Relaxed structures from a DFT study of the intrinsic stacking fault on (111) in a random zinc-blende Cd0.5Zn0.5Te alloy

They can include metastable forms and reference structures, such as a clean host or a free molecule. Learned potentials proposed many of the starting structures, and made any amorphous part.

The alloy (36 Cd, 72 Te and 36 Zn atoms), relaxed in r2SCAN:
144
Lattice="13.4349 -7.7567 0 0 15.5133 0 -2.2392 1.2928 21.9632" pbc="T T T"
Cd 2.152 -1.235 0.444
Cd 6.691 -1.214 0.445
Zn 0.01 2.576 0.428
Zn 2.31 6.406 0.392
Cd 0.002 10.341 0.419
Cd 11.297 -1.287 0.478
Zn 4.455 2.666 0.451
Zn 8.918 2.686 0.519
Zn 6.682 6.427 0.539
Zn 11.134 6.498 0.455
Cd 4.455 10.27 0.503
Cd 8.995 10.259 0.574
Te -0.1 2.62 3.115
Te 4.587 2.653 3.116
Te 2.409 6.535 3.058
Te 11.049 6.569 3.112
Te 8.848 2.639 3.18
Te 6.699 6.535 3.233
Te 0.083 10.396 3.244
Te 6.678 -1.454 3.263
Te 11.232 -1.451 3.296
Te 2.182 14.069 3.266
Te 8.923 10.313 3.393
Te 4.49 10.354 3.356
Cd 4.435 0.016 4.125
Cd 8.939 -0.032 4.14
Cd 2.237 3.901 4.074
Cd 11.168 3.942 4.133
Zn 6.716 3.982 4.06
Cd 0.089 7.719 4.123
Zn 4.501 7.803 4.106
Zn 8.912 7.756 4.132
Zn 11.165 -3.967 4.159
Zn 2.258 11.573 4.2
Zn 6.722 11.585 4.191
Cd -0.062 15.512 4.197
Te 6.827 3.979 6.732
Te 11.129 -4.011 6.835
Te 6.808 -3.806 6.841
Te 9.074 7.687 6.798
Te 4.361 7.848 6.771
Te 4.314 0.1 6.932
Te 2.227 3.752 6.897
Te 0.121 7.743 6.93
Te 2.095 11.578 6.864
Te 8.984 -0.157 6.957
Te 11.172 3.983 6.962
Te -0.051 15.466 7.031
Zn 8.959 5.216 7.745
Cd 6.757 9.024 7.715
Zn 9.024 -2.68 7.798
Zn 2.118 1.275 7.808
Cd 6.719 1.334 7.751
Cd 11.235 1.296 7.821
Cd 4.491 5.209 7.789
Zn 11.176 9.009 7.794
Zn 2.22 9.078 7.795
Zn -0.033 12.898 7.82
Cd 4.424 12.926 7.753
Cd -0.046 5.092 7.888
Te 8.832 5.238 10.411
Te 11.189 -6.384 10.47
Te 9.137 -2.675 10.488
Te 2.082 1.364 10.451
Te 2.151 8.99 10.476
Te 6.865 9.036 10.542
Te -0.046 12.723 10.476
Te 4.488 -2.562 10.562
Te 11.296 1.16 10.633
Te 6.712 1.33 10.559
Te 4.467 5.402 10.62
Te 0.011 5.134 10.713
Zn 9.017 -5.174 11.423
Zn -0.065 2.566 11.421
Cd 4.392 2.687 11.4
Zn 2.18 6.508 11.443
Zn 6.751 6.544 11.426
Cd 11.177 6.46 11.446
Cd 4.486 10.278 11.42
Zn 11.245 -1.352 11.505
Cd 6.85 -1.328 11.478
Cd 9.032 2.623 11.474
Zn 0.001 10.234 11.451
Cd 2.139 14.23 11.454
Te -0.043 2.393 14.077
Te 2.115 6.569 14.103
Te 6.87 6.563 14.081
Te -0.091 10.271 14.129
Te 8.913 10.282 14.095
Te 11.214 -1.225 14.176
Te 4.466 2.622 14.201
Te 4.597 10.471 14.222
Te 6.901 -1.317 14.312
Te 9.109 2.539 14.293
Te 11.204 6.411 14.299
Te 2.099 14.272 14.274
Zn 6.827 -3.876 15.05
Cd 4.5 7.781 15.046
Zn 9.033 7.783 15.049
Cd 11.205 -3.903 15.079
Cd 4.504 -0.031 15.145
Zn 9.067 0.014 15.135
Cd 2.122 3.908 15.089
Cd 6.791 3.928 15.056
Zn 11.254 3.854 15.135
Zn -0.044 7.779 15.092
Cd 2.184 11.593 15.133
Zn -0.075 15.482 15.183
Te 6.751 -3.852 17.694
Te 9.094 7.857 17.719
Te 9.122 0.093 17.79
Te 11.338 3.804 17.804
Te 0.017 7.682 17.8
Te 11.361 -3.96 17.902
Te 2.09 3.835 17.918
Te 6.715 3.983 17.856
Te 4.336 7.823 17.86
Te 2.103 11.516 17.945
Te -0.021 15.49 17.867
Te 4.338 0.103 17.957
Cd 9.047 -2.579 18.708
Zn 11.336 1.275 18.699
Cd 6.726 9.041 18.746
Zn -0.003 12.932 18.699
Cd 4.431 12.901 18.718
Zn 11.242 -6.473 18.765
Zn 2.114 1.323 18.785
Cd 6.76 1.332 18.781
Zn -0.004 5.18 18.827
Cd 9.068 5.222 18.763
Zn 2.144 8.987 18.783
Cd 4.383 5.192 18.852
Te 0.018 12.961 21.35
Te -2.054 8.985 21.378
Te 11.021 9.114 21.448
Te 9.041 -2.655 21.526
Te 4.512 -2.599 21.531
Te 2.178 1.475 21.453
Te -0.016 5.156 21.521
Te 2.269 8.891 21.464
Te 6.783 1.474 21.607
Te 8.853 5.261 21.599
Te 6.644 8.902 21.574
Te 4.45 5.194 21.671

The alloy (36 Cd, 72 Te and 36 Zn atoms), relaxed in r2SCAN:
144
Lattice="13.4349 -7.7567 0 0 15.5133 0 0 -2.5856 21.9637" pbc="T T T"
Zn 2.22 -1.289 0.42
Zn 4.524 2.512 0.434
Cd 0.077 2.556 0.421
Zn 13.362 2.602 0.401
Cd 2.19 6.496 0.423
Cd 4.373 10.377 0.44
Cd 8.967 -5.108 0.503
Zn 6.71 -1.188 0.475
Zn 11.175 -1.178 0.478
Cd 11.252 6.412 0.532
Zn 8.961 2.537 0.574
Cd 6.703 6.427 0.551
Te 2.122 -1.255 3.104
Te 6.833 -1.203 3.137
Te 11.099 -1.237 3.146
Te 4.632 2.651 3.096
Te 13.286 2.668 3.071
Te 2.309 6.525 3.244
Te 8.93 -5.338 3.305
Te 0.027 2.411 3.25
Te 8.954 2.652 3.258
Te 4.414 10.188 3.268
Te 11.168 6.435 3.361
Te 6.732 6.485 3.393
Cd 6.67 -3.855 4.109
Cd 11.201 -3.902 4.13
Cd 4.461 0.013 4.086
Zn 8.976 0.101 4.071
Cd 13.4 0.064 4.145
Cd 2.298 3.842 4.113
Zn 6.742 3.922 4.111
Zn 11.172 3.879 4.117
Zn 13.394 -7.843 4.159
Zn 4.486 7.699 4.211
Zn 8.978 7.696 4.212
Cd 2.159 11.627 4.175
Te 9.075 0.093 6.74
Te 13.371 -7.888 6.832
Te 11.321 3.812 6.787
Te 6.606 3.966 6.778
Te 11.236 -4.036 6.948
Te 6.552 -3.784 6.923
Te 4.464 -0.133 6.906
Te 2.357 3.864 6.924
Te 4.331 7.693 6.872
Te 9.06 7.819 6.855
Te 13.409 0.103 6.967
Te 2.184 11.586 7.015
Cd 8.963 -2.559 7.741
Zn 11.2 1.344 7.745
Cd 9.003 5.135 7.726
Cd 6.668 9.04 7.743
Zn 11.272 -6.556 7.801
Zn 4.354 -2.613 7.803
Cd 6.733 1.324 7.787
Zn 13.418 5.131 7.794
Cd 0.044 5.174 7.831
Zn 4.46 5.191 7.799
Zn 2.204 9.022 7.816
Cd 2.194 1.216 7.889
Te 4.312 -2.514 10.444
Te 11.07 1.368 10.409
Te 11.379 -6.551 10.49
Te 8.955 -2.549 10.548
Te 4.394 5.108 10.482
Te 13.424 5.256 10.47
Te 2.191 8.845 10.471
Te 6.703 1.528 10.62
Te 0.105 5.04 10.64
Te 9.1 5.16 10.553
Te 6.732 9.066 10.553
Te 2.25 1.257 10.716
Zn 2.169 -1.311 11.426
Cd 6.63 -1.193 11.375
Cd 13.418 2.585 11.441
Zn 8.988 2.666 11.429
Cd 6.722 6.402 11.444
Zn 11.253 6.465 11.432
Cd 4.384 10.348 11.43
Cd 9.088 -5.206 11.47
Cd 11.272 -1.25 11.462
Zn 0.051 2.526 11.508
Zn 4.416 2.629 11.461
Zn 2.248 6.357 11.453
Te 2.184 -1.486 14.083
Te 4.345 2.68 14.125
Te 9.111 2.678 14.083
Te 2.167 6.393 14.132
Te 11.144 6.404 14.107
Te 6.713 -1.26 14.175
Te 0.018 2.648 14.178
Te 4.354 10.393 14.246
Te 9.142 -5.194 14.302
Te 11.363 -1.337 14.279
Te 6.83 6.591 14.251
Te 0.017 10.288 14.292
Cd 9.037 0.036 15.039
Zn 11.278 3.897 15.044
Cd 13.432 -7.781 15.104
Cd 6.748 -3.905 15.128
Zn 11.306 -3.86 15.117
Cd 4.37 0.005 15.082
Zn 2.181 3.906 15.107
Cd 6.739 3.889 15.054
Zn 0.077 7.732 15.122
Zn 9.059 7.77 15.068
Cd 4.422 7.738 15.162
Zn 2.185 11.591 15.162
Te 11.348 3.966 17.711
Te 8.981 7.818 17.718
Te 11.341 -3.773 17.77
Te 8.956 0.085 17.836
Te 2.212 3.826 17.816
Te 0.155 7.686 17.792
Te 2.257 11.588 17.845
Te 6.588 -3.763 17.938
Te 0.14 -0.074 17.928
Te 4.338 -0.096 17.913
Te 6.565 3.93 17.868
Te 4.331 7.695 17.976
Cd 11.309 1.321 18.731
Zn 4.361 5.143 18.713
Zn 0.073 5.184 18.735
Cd 8.972 5.17 18.686
Zn 0.1 12.89 18.702
Cd 11.273 -6.419 18.759
Zn 4.373 -2.6 18.842
Cd 8.996 -2.548 18.809
Zn 2.261 1.294 18.767
Cd 6.622 1.283 18.831
Zn 2.199 9.069 18.781
Cd 6.67 9.064 18.78
Te 13.319 -2.495 21.429
Te 2.409 1.248 21.433
Te 4.485 5.173 21.364
Te 0.088 12.847 21.372
Te 4.451 -2.614 21.537
Te 8.984 5.173 21.503
Te 2.058 9.127 21.459
Te 6.682 -6.287 21.603
Te 11.247 -6.277 21.582
Te 8.943 -2.554 21.644
Te 6.757 1.14 21.644
Te 11.126 1.167 21.563

The alloy (36 Cd, 72 Te and 36 Zn atoms), relaxed in r2SCAN:
144
Lattice="13.4349 -7.7567 0 0 15.5133 0 2.2392 1.2928 21.9617" pbc="T T T"
Zn 13.399 2.668 0.427
Cd 2.27 6.464 0.436
Cd 4.424 10.345 0.41
Zn 2.129 14.248 0.387
Cd 6.622 -1.229 0.482
Cd 11.245 -1.205 0.454
Cd 0.048 2.506 0.476
Zn 4.43 2.576 0.463
Zn 8.985 2.683 0.513
Zn 6.775 6.41 0.462
Zn 11.211 6.422 0.539
Cd 8.979 10.264 0.603
Te 4.348 2.623 3.139
Te 13.333 2.617 3.104
Te 6.88 6.554 3.118
Te 2.072 14.308 3.056
Te 9.09 2.674 3.167
Te 11.2 6.531 3.23
Te 4.543 10.404 3.241
Te 13.405 -5.209 3.322
Te 11.182 -1.454 3.266
Te 6.655 -1.43 3.305
Te 2.254 6.301 3.256
Te 8.983 10.36 3.429
Cd 8.934 0.016 4.124
Cd 13.429 -0.021 4.149
Cd 6.705 3.9 4.078
Zn 11.238 3.981 4.06
Cd 4.528 7.729 4.121
Zn 9 7.796 4.132
Zn 13.404 7.762 4.114
Cd 2.186 11.693 4.116
Zn 11.237 -3.929 4.195
Cd 4.377 -0.014 4.186
Zn 2.177 3.795 4.154
Zn 6.721 11.578 4.209
Te 11.325 3.977 6.73
Te 11.306 -3.805 6.843
Te 2.167 3.754 6.828
Te 13.559 7.696 6.783
Te 8.852 7.838 6.792
Te 8.801 0.094 6.934
Te 6.704 3.745 6.902
Te 4.593 7.743 6.93
Te 6.572 11.571 6.872
Te 2.213 11.743 6.946
Te 13.474 -0.148 6.96
Te 4.421 -0.05 7.023
Cd 8.91 -2.598 7.746
Zn 13.444 5.226 7.742
Cd 11.245 9.027 7.721
Zn 13.509 -2.67 7.809
Zn 2.22 1.259 7.788
Zn 6.596 1.265 7.802
Cd 11.203 1.333 7.751
Cd 8.977 5.192 7.787
Cd 2.284 9.064 7.834
Zn 6.699 9.069 7.795
Zn 4.442 12.897 7.812
Cd 4.432 5.091 7.887
Te 6.555 1.359 10.446
Te 13.308 5.242 10.405
Te 13.614 -2.669 10.495
Te 2.229 1.379 10.462
Te 6.628 8.985 10.477
Te 11.337 9.038 10.548
Te 4.427 12.721 10.468
Te 8.97 -2.57 10.558
Te 11.193 1.328 10.557
Te 8.941 5.398 10.619
Te 2.337 8.92 10.643
Te 4.487 5.135 10.715
Zn 13.492 -5.171 11.419
Cd 6.619 -1.292 11.44
Zn 4.411 2.565 11.42
Cd 8.869 2.681 11.39
Zn 11.224 6.542 11.421
Cd 8.956 10.276 11.436
Cd 2.22 14.222 11.431
Cd 11.323 -1.327 11.485
Cd 13.506 2.63 11.477
Zn 2.29 6.406 11.514
Zn 6.657 6.506 11.454
Zn 4.482 10.235 11.451
Te 13.389 -5.231 14.088
Te 4.436 2.391 14.076
Te 6.594 6.569 14.117
Te 11.347 6.56 14.075
Te 4.398 10.275 14.129
Te 8.964 2.62 14.189
Te 2.262 6.529 14.186
Te 9.06 10.469 14.242
Te 11.382 -1.317 14.318
Te 6.586 -1.245 14.26
Te 13.592 2.544 14.296
Te 2.25 14.173 14.281
Zn 11.3 -3.882 15.044
Zn 13.51 7.781 15.03
Cd 8.982 -0.028 15.142
Zn 13.55 0.018 15.138
Cd 2.244 3.847 15.085
Cd 6.618 3.895 15.069
Cd 11.277 3.933 15.072
Zn 4.432 7.789 15.106
Cd 8.984 7.774 15.064
Zn 2.308 11.621 15.115
Zn 4.412 -0.041 15.164
Cd 6.652 11.606 15.169
Te 11.227 -3.862 17.687
Te 13.57 7.849 17.697
Te 4.463 -0.044 17.85
Te 13.598 0.103 17.794
Te 4.481 7.706 17.815
Te 2.385 11.585 17.782
Te 2.389 3.776 17.907
Te 6.589 3.805 17.897
Te 11.197 3.993 17.872
Te 8.828 7.808 17.88
Te 8.807 0.11 17.953
Te 6.554 11.542 17.985
Cd 8.916 -2.605 18.699
Cd 13.515 -2.575 18.701
Zn 2.296 1.243 18.739
Zn 4.489 5.167 18.736
Zn 2.354 9.081 18.707
Zn 6.573 1.302 18.802
Cd 11.229 1.335 18.778
Cd 13.558 5.228 18.766
Zn 6.635 8.996 18.773
Cd 11.225 9.037 18.759
Zn 4.437 12.947 18.779
Cd 8.854 5.173 18.889
Te 4.565 5.118 21.4
Te 15.588 8.909 21.423
Te 6.872 8.966 21.436
Te 2.3 9.235 21.388
Te 9.001 -2.582 21.51
Te 13.447 -2.579 21.513
Te 6.524 1.359 21.482
Te 4.35 13.016 21.46
Te 11.168 1.48 21.603
Te 13.424 5.209 21.608
Te 11.245 8.89 21.59
Te 8.936 5.134 21.713

The alloy (36 Cd, 72 Te and 36 Zn atoms), relaxed in r2SCAN:
144
Lattice="13.4349 -7.7567 0 0 15.5133 0 0 -2.5856 21.956" pbc="T T T"
Cd 4.4 -2.523 0.35
Zn 2.254 1.278 0.394
Cd 0.044 5.209 0.386
Cd 11.265 8.938 0.446
Cd 2.184 9.032 0.395
Cd 8.94 -2.481 0.545
Zn 6.715 1.382 0.52
Zn 11.155 1.402 0.458
Zn 4.502 5.116 0.461
Zn 13.401 5.201 0.463
Cd 6.669 8.895 0.526
Zn 8.975 5.112 0.574
Te 2.071 1.196 3.075
Te 11.129 1.411 3.136
Te 4.599 5.21 3.132
Te 13.324 5.196 3.144
Te 4.422 -2.586 3.165
Te 6.784 1.409 3.202
Te 0.006 5.2 3.206
Te 2.387 8.976 3.221
Te 11.165 -6.617 3.269
Te 8.972 5.159 3.259
Te 8.954 -2.395 3.354
Te 6.75 8.88 3.362
Zn 13.371 -7.83 4.11
Cd 6.691 -3.903 4.142
Cd 4.456 0.056 4.112
Zn 8.975 0.165 4.111
Cd 2.309 3.837 4.067
Zn 6.742 3.937 4.077
Zn 11.184 3.904 4.079
Cd 11.188 -3.937 4.161
Cd 13.415 0.086 4.167
Zn 4.507 7.67 4.17
Zn 8.991 7.668 4.164
Cd 2.164 11.619 4.208
Te 13.37 -7.879 6.798
Te 9.078 0.145 6.778
Te 11.333 3.838 6.765
Te 6.608 4.008 6.755
Te 4.318 7.682 6.842
Te 9.066 7.819 6.823
Te 4.48 -0.115 6.934
Te 2.354 3.861 6.889
Te 11.223 -4.048 6.977
Te 6.554 -3.8 6.956
Te 13.403 0.112 6.991
Te 2.196 11.588 7.043
Cd 8.956 -2.532 7.736
Cd 9.013 5.147 7.725
Cd 6.664 9.01 7.735
Zn 11.271 -6.57 7.806
Zn 4.367 -2.603 7.821
Cd 6.729 1.377 7.805
Zn 11.209 1.383 7.765
Zn 13.427 5.149 7.784
Cd 0.044 5.169 7.818
Zn 4.446 5.19 7.786
Zn 2.208 9.019 7.823
Cd 2.188 1.221 7.88
Te 11.078 1.383 10.424
Te 11.376 -6.558 10.49
Te 4.323 -2.511 10.463
Te 8.953 -2.544 10.547
Te 4.384 5.106 10.466
Te 13.43 5.264 10.461
Te 2.201 8.844 10.477
Te 6.73 9.055 10.545
Te 6.705 1.537 10.637
Te 0.103 5.038 10.632
Te 9.103 5.162 10.551
Te 2.245 1.26 10.707
Zn 2.173 -1.306 11.423
Cd 6.639 -1.186 11.399
Cd 13.433 2.597 11.44
Zn 8.992 2.675 11.443
Cd 6.714 6.393 11.428
Zn 11.259 6.461 11.432
Cd 4.393 10.346 11.441
Cd 9.082 -5.206 11.458
Cd 11.272 -1.247 11.455
Zn 0.047 2.526 11.506
Zn 4.409 2.633 11.454
Zn 2.242 6.355 11.453
Te 2.193 -1.479 14.081
Te 4.337 2.696 14.115
Te 9.115 2.691 14.097
Te 2.155 6.393 14.132
Te 11.155 6.405 14.103
Te 6.721 -1.257 14.202
Te 0.009 2.645 14.176
Te 6.815 6.59 14.233
Te 9.131 -5.205 14.292
Te 11.348 -1.337 14.274
Te 0.024 10.3 14.29
Te 4.355 10.383 14.26
Zn 9.054 7.75 15.042
Cd 6.747 -3.911 15.143
Zn 11.29 -3.866 15.105
Cd 0.008 -0.025 15.112
Cd 4.373 0.026 15.071
Cd 9.041 0.054 15.068
Zn 2.169 3.905 15.107
Cd 6.733 3.895 15.051
Zn 11.287 3.905 15.052
Zn 0.06 7.74 15.104
Cd 4.412 7.722 15.178
Zn 2.193 11.601 15.165
Te 11.366 3.976 17.721
Te 8.977 7.76 17.686
Te 11.323 -3.796 17.757
Te 2.192 3.817 17.819
Te 0.13 7.697 17.768
Te 2.274 11.602 17.847
Te 0.16 -0.085 17.938
Te 4.349 -0.054 17.901
Te 8.968 0.108 17.869
Te 6.554 3.933 17.862
Te 6.586 -3.801 17.959
Te 4.314 7.655 17.996
Cd 11.259 -6.458 18.702
Zn 4.343 5.102 18.745
Cd 8.971 5.127 18.711
Zn 0.053 5.192 18.69
Cd 6.679 9.003 18.749
Zn 2.187 9.068 18.733
Zn 0.115 12.888 18.734
Zn 4.393 -2.552 18.803
Cd 8.986 -2.55 18.776
Zn 2.26 1.298 18.8
Cd 11.32 1.349 18.774
Cd 6.628 1.302 18.86
Te 13.25 -2.489 21.356
Te 4.409 4.982 21.4
Te 2.072 9.11 21.39
Te 0.15 12.844 21.406
Te 11.162 -6.492 21.509
Te 4.519 -2.41 21.475
Te 2.355 1.234 21.474
Te 8.97 4.974 21.531
Te 8.931 -2.39 21.599
Te 11.194 1.353 21.613
Te 6.716 8.984 21.561
Te 6.748 1.317 21.677

The alloy (36 Cd, 72 Te and 36 Zn atoms), relaxed in r2SCAN:
144
Lattice="13.4349 -7.7567 0 0 15.5133 0 2.2392 1.2928 21.9602" pbc="T T T"
Cd 13.466 -2.576 0.411
Zn 2.253 1.303 0.402
Zn 6.683 1.357 0.425
Zn 13.405 5.231 0.443
Cd 6.69 8.943 0.443
Cd 2.165 9.051 0.354
Cd 4.43 12.989 0.424
Zn 11.172 1.411 0.464
Zn 4.445 5.082 0.468
Zn 8.986 5.139 0.546
Cd 11.267 8.975 0.54
Cd 8.938 -2.528 0.591
Te 2.115 1.309 3.103
Te 6.657 1.265 3.07
Te 11.216 1.475 3.138
Te 4.298 5.067 3.132
Te 13.368 5.303 3.118
Te 13.398 -2.728 3.242
Te 9.041 5.282 3.218
Te 2.235 9.062 3.177
Te 4.62 12.844 3.249
Te 6.853 9.069 3.268
Te 8.999 -2.733 3.408
Te 11.217 9.037 3.378
Cd 8.965 0.026 4.09
Cd 13.401 -0.049 4.133
Zn 2.154 3.79 4.101
Cd 6.708 3.895 4.076
Zn 11.232 4 4.055
Cd 4.524 7.714 4.108
Zn 13.441 7.777 4.107
Cd 2.201 11.704 4.149
Zn 11.242 -3.942 4.193
Cd 4.396 -0.01 4.183
Zn 8.997 7.79 4.16
Zn 6.751 11.562 4.205
Te 11.329 3.994 6.733
Te 11.309 -3.812 6.849
Te 2.164 3.746 6.792
Te 13.585 7.703 6.785
Te 8.855 7.865 6.822
Te 13.455 -0.167 6.95
Te 8.804 0.099 6.909
Te 6.719 3.754 6.907
Te 4.581 7.739 6.923
Te 6.565 11.565 6.872
Te 4.444 -0.042 7.024
Te 2.211 11.741 6.978
Cd 8.909 -2.595 7.729
Cd 11.199 1.342 7.742
Cd 11.269 9.023 7.739
Zn 13.515 -2.685 7.806
Zn 2.242 1.265 7.79
Zn 6.615 1.276 7.807
Cd 8.984 5.211 7.801
Zn 13.448 5.237 7.756
Cd 2.264 9.049 7.825
Zn 6.683 9.067 7.808
Zn 4.445 12.903 7.819
Cd 4.426 5.083 7.869
Te 13.309 5.253 10.418
Te 13.623 -2.675 10.489
Te 8.969 -2.568 10.54
Te 11.194 1.334 10.548
Te 2.241 1.383 10.462
Te 6.568 1.361 10.451
Te 6.621 8.987 10.484
Te 4.433 12.726 10.474
Te 8.947 5.407 10.634
Te 2.334 8.919 10.638
Te 11.345 9.039 10.564
Te 4.489 5.135 10.7
Zn 13.503 -5.173 11.427
Cd 6.627 -1.291 11.445
Zn 4.421 2.57 11.419
Cd 8.877 2.688 11.399
Zn 11.228 6.547 11.449
Cd 8.955 10.281 11.425
Cd 2.227 14.227 11.437
Cd 11.326 -1.329 11.456
Cd 13.507 2.634 11.471
Zn 2.293 6.404 11.505
Zn 6.652 6.507 11.453
Zn 4.475 10.238 11.454
Te 13.393 -5.234 14.096
Te 4.437 2.396 14.075
Te 6.578 6.571 14.117
Te 11.35 6.561 14.106
Te 4.389 10.273 14.133
Te 8.961 2.624 14.199
Te 2.251 6.524 14.174
Te 9.052 10.468 14.231
Te 6.591 -1.255 14.264
Te 11.37 -1.327 14.288
Te 13.583 2.545 14.289
Te 2.256 14.172 14.287
Zn 11.293 -3.886 15.031
Cd 8.986 -0.029 15.134
Zn 13.529 0.012 15.102
Cd 2.246 3.849 15.094
Cd 6.614 3.902 15.077
Cd 11.274 3.929 15.097
Zn 4.411 7.785 15.105
Cd 8.97 7.776 15.058
Zn 13.524 7.782 15.052
Zn 2.299 11.616 15.12
Zn 4.423 -0.036 15.158
Cd 6.647 11.595 15.182
Te 11.217 -3.866 17.673
Te 13.61 7.858 17.721
Te 4.495 -0.028 17.84
Te 13.562 0.084 17.753
Te 4.438 7.703 17.817
Te 2.377 11.576 17.787
Te 8.826 0.107 17.946
Te 2.393 3.796 17.918
Te 6.593 3.83 17.905
Te 11.2 3.979 17.899
Te 8.801 7.824 17.874
Te 6.551 11.532 18
Cd 8.913 -2.604 18.696
Cd 13.499 -2.577 18.692
Zn 2.348 1.269 18.748
Cd 11.224 9.022 18.709
Zn 2.291 9.062 18.695
Zn 4.436 12.959 18.746
Zn 6.61 1.32 18.788
Cd 11.236 1.316 18.813
Zn 4.49 5.179 18.766
Cd 13.559 5.23 18.771
Zn 6.587 8.979 18.772
Cd 8.864 5.197 18.881
Te 2.374 1.246 21.427
Te 15.482 1.362 21.362
Te 4.565 5.108 21.434
Te 6.648 8.854 21.432
Te 4.331 13.021 21.405
Te 8.954 -2.613 21.503
Te 13.396 -2.616 21.498
Te 6.721 1.445 21.455
Te 11.243 8.882 21.527
Te 11.185 1.455 21.639
Te 13.441 5.238 21.61
Te 8.975 5.21 21.7

The alloy (36 Cd, 72 Te and 36 Zn atoms), relaxed in r2SCAN:
144
Lattice="13.4349 -7.7567 0 0 15.5133 0 -2.2392 1.2928 21.9645" pbc="T T T"
Zn 2.274 1.303 0.324
Zn 11.176 1.387 0.419
Cd 0.021 5.186 0.429
Cd 2.194 9.058 0.379
Zn 0.021 12.947 0.44
Cd 4.418 -2.54 0.489
Cd 8.946 -2.529 0.506
Zn 6.695 1.389 0.491
Zn 4.498 5.139 0.494
Zn 8.961 5.139 0.508
Cd 6.684 8.934 0.538
Cd 11.26 8.969 0.477
Te 2.19 1.291 2.986
Te 11.213 1.299 3.076
Te 0.164 12.857 3.109
Te 6.701 1.463 3.161
Te 4.547 5.294 3.177
Te 8.883 5.279 3.171
Te 2.377 9.09 3.212
Te 8.919 -2.738 3.315
Te -0.165 5.073 3.257
Te 11.081 9.052 3.303
Te 4.51 12.784 3.33
Te 6.724 9.027 3.381
Cd 4.443 0.009 4.075
Cd 8.936 -0.024 4.104
Cd 2.26 3.882 4.096
Cd 11.205 3.934 4.093
Zn 6.72 3.995 4.057
Cd 0.056 7.754 4.107
Zn 4.5 7.795 4.146
Zn 2.268 11.579 4.147
Zn 11.113 -3.954 4.192
Zn 8.932 7.754 4.163
Zn 6.731 11.569 4.192
Cd -0.011 15.478 4.181
Te 6.83 3.993 6.735
Te 6.808 -3.809 6.848
Te 9.079 7.699 6.83
Te 4.354 7.862 6.809
Te 2.073 11.571 6.823
Te 11.11 -4.002 6.862
Te 8.977 -0.154 6.931
Te 4.31 0.092 6.894
Te 2.242 3.744 6.923
Te 11.172 3.986 6.934
Te 0.092 7.758 6.921
Te -0.028 15.462 7.023
Cd 6.709 1.334 7.726
Zn 8.966 5.218 7.748
Cd 6.757 9.029 7.749
Cd 4.405 12.915 7.721
Zn 9.01 -2.666 7.816
Zn 2.135 1.266 7.824
Cd 11.211 1.309 7.828
Cd 4.497 5.215 7.813
Zn 11.195 9.009 7.799
Zn 2.194 9.082 7.795
Zn -0.037 12.896 7.809
Cd -0.043 5.1 7.871
Te 8.833 5.241 10.413
Te 11.197 -6.38 10.473
Te 9.129 -2.669 10.497
Te 4.478 -2.57 10.532
Te 6.704 1.329 10.536
Te 2.088 1.361 10.463
Te 2.138 8.991 10.474
Te -0.052 12.719 10.464
Te 11.284 1.162 10.637
Te 4.466 5.408 10.642
Te 6.862 9.04 10.572
Te 0.009 5.139 10.703
Zn 9.024 -5.171 11.431
Zn -0.06 2.573 11.423
Cd 4.398 2.689 11.408
Zn 6.756 6.544 11.444
Cd 11.18 6.463 11.442
Cd 4.47 10.281 11.421
Cd 2.137 14.218 11.441
Zn 11.244 -1.353 11.505
Cd 6.83 -1.327 11.461
Cd 9.016 2.625 11.469
Zn 2.171 6.512 11.455
Zn -0.009 10.235 11.451
Te -0.037 2.398 14.079
Te 2.103 6.569 14.118
Te 6.88 6.561 14.101
Te -0.09 10.272 14.129
Te 8.922 10.284 14.104
Te 11.209 -1.233 14.177
Te 4.487 2.625 14.21
Te 4.58 10.468 14.224
Te 6.894 -1.325 14.291
Te 9.107 2.544 14.285
Te 11.218 6.416 14.293
Te 2.113 14.259 14.259
Zn 6.817 -3.884 15.032
Cd 4.498 7.775 15.047
Cd 11.212 -3.905 15.108
Cd 4.508 -0.034 15.133
Zn 9.054 0.015 15.106
Cd 2.136 3.901 15.088
Cd 6.803 3.932 15.096
Zn 11.256 3.86 15.12
Zn -0.064 7.784 15.103
Zn 9.049 7.783 15.055
Cd 2.174 11.594 15.164
Zn -0.05 15.48 15.164
Te 6.733 -3.861 17.674
Te 9.125 7.859 17.725
Te 9.086 0.097 17.757
Te 11.33 3.822 17.786
Te -0.035 7.703 17.815
Te 0.026 15.487 17.846
Te 11.368 -3.962 17.934
Te 4.352 0.086 17.946
Te 2.104 3.816 17.918
Te 6.733 3.987 17.898
Te 4.32 7.82 17.861
Te 2.078 11.527 17.979
Cd 9.03 -2.574 18.659
Zn 11.262 1.309 18.697
Cd 6.734 9.027 18.705
Cd 4.426 12.893 18.727
Zn -0.032 12.953 18.722
Zn 11.302 -6.499 18.751
Zn 2.155 1.305 18.81
Cd 6.745 1.323 18.802
Zn 0.022 5.194 18.802
Cd 9.087 5.236 18.796
Zn 2.114 8.982 18.76
Cd 4.38 5.188 18.854
Te -2.099 1.221 21.426
Te 11.037 1.366 21.363
Te 2.187 8.878 21.42
Te -0.116 13.005 21.378
Te 8.934 -2.616 21.461
Te 2.284 1.426 21.482
Te 0.116 5.145 21.476
Te 6.735 8.89 21.522
Te 4.453 12.877 21.536
Te 6.688 1.468 21.628
Te 8.97 5.24 21.636
Te 4.49 5.207 21.669
